Relaxed surfaces of ScS (P63/mmc)

Miller indices refer to the conventional cell with roughly a = 3.5 Å, c = 6.4 Å. A slab's termination, or an adsorbate's site, needn't be the most stable one. Unless it was free, the lattice is the bulk crystal's, which may come from another functional.

A (10-10) slab (6 S and 6 Sc atoms), relaxed in RPBE:
12
Lattice="3.6557 0 0 0 6.442 0 0 0 23.3424" pbc="T T F"
S 0 4.831 7.507
Sc 1.828 3.325 8.601
Sc 1.828 6.338 8.601
S 0 1.61 9.498
S 1.828 4.831 10.676
Sc 0 0 11.671
Sc 0 3.221 11.671
S 1.828 1.61 12.667
S 0 4.831 13.845
Sc 1.828 0.104 14.741
Sc 1.828 3.117 14.741
S 0 1.61 15.835

A (10-10) slab with N added as an adsorbate (1 N, 12 S and 12 Sc atoms), relaxed in RPBE with the first 14 atoms held:
25
Lattice="-7.3114 0 0 -3.6557 -6.442 0 0 0 23.3424" pbc="T T F"
S -7.311 -1.61 6.257
S -3.656 -1.61 6.257
Sc -5.484 -3.117 7.351
Sc -1.828 -3.117 7.351
Sc -5.484 -0.104 7.351
Sc -1.828 -0.104 7.351
S -7.311 -4.831 8.248
S -3.656 -4.831 8.248
S -5.484 -1.61 9.426
S -1.828 -1.61 9.426
Sc -7.311 -3.221 10.421
Sc -3.656 -3.221 10.421
Sc -3.656 0 10.421
Sc 0 0 10.421
S -9.139 -4.827 11.452
S -5.484 -4.837 11.457
S -7.359 -1.613 12.611
S -3.608 -1.613 12.611
Sc -5.484 -6.295 13.516
Sc -9.139 -3.378 13.514
Sc -5.484 -3.105 14.149
Sc -5.484 -0.128 14.155
S -7.312 -4.837 14.683
S -3.655 -4.837 14.683
N -5.484 -1.619 15.271

A (10-10) slab (12 S and 12 Sc atoms), relaxed in RPBE with the first 14 atoms held:
24
Lattice="-7.3114 0 0 -3.6557 -6.442 0 0 0 23.3424" pbc="T T F"
S -7.311 -1.61 6.257
S -3.656 -1.61 6.257
Sc -5.484 -3.117 7.351
Sc -1.828 -3.117 7.351
Sc -5.484 -0.104 7.351
Sc -1.828 -0.104 7.351
S -7.311 -4.831 8.248
S -3.656 -4.831 8.248
S -5.484 -1.61 9.426
S -1.828 -1.61 9.426
Sc -7.311 -3.221 10.421
Sc -3.656 -3.221 10.421
Sc -3.656 0 10.421
Sc 0 0 10.421
S -9.139 -4.833 11.422
S -5.484 -4.832 11.422
S -7.312 -1.608 12.592
S -3.655 -1.608 12.592
Sc -9.139 -6.338 13.5
Sc -5.484 -6.338 13.499
Sc -9.139 -3.321 13.492
Sc -5.484 -3.321 13.494
S -7.311 -4.826 14.583
S -3.656 -4.826 14.583
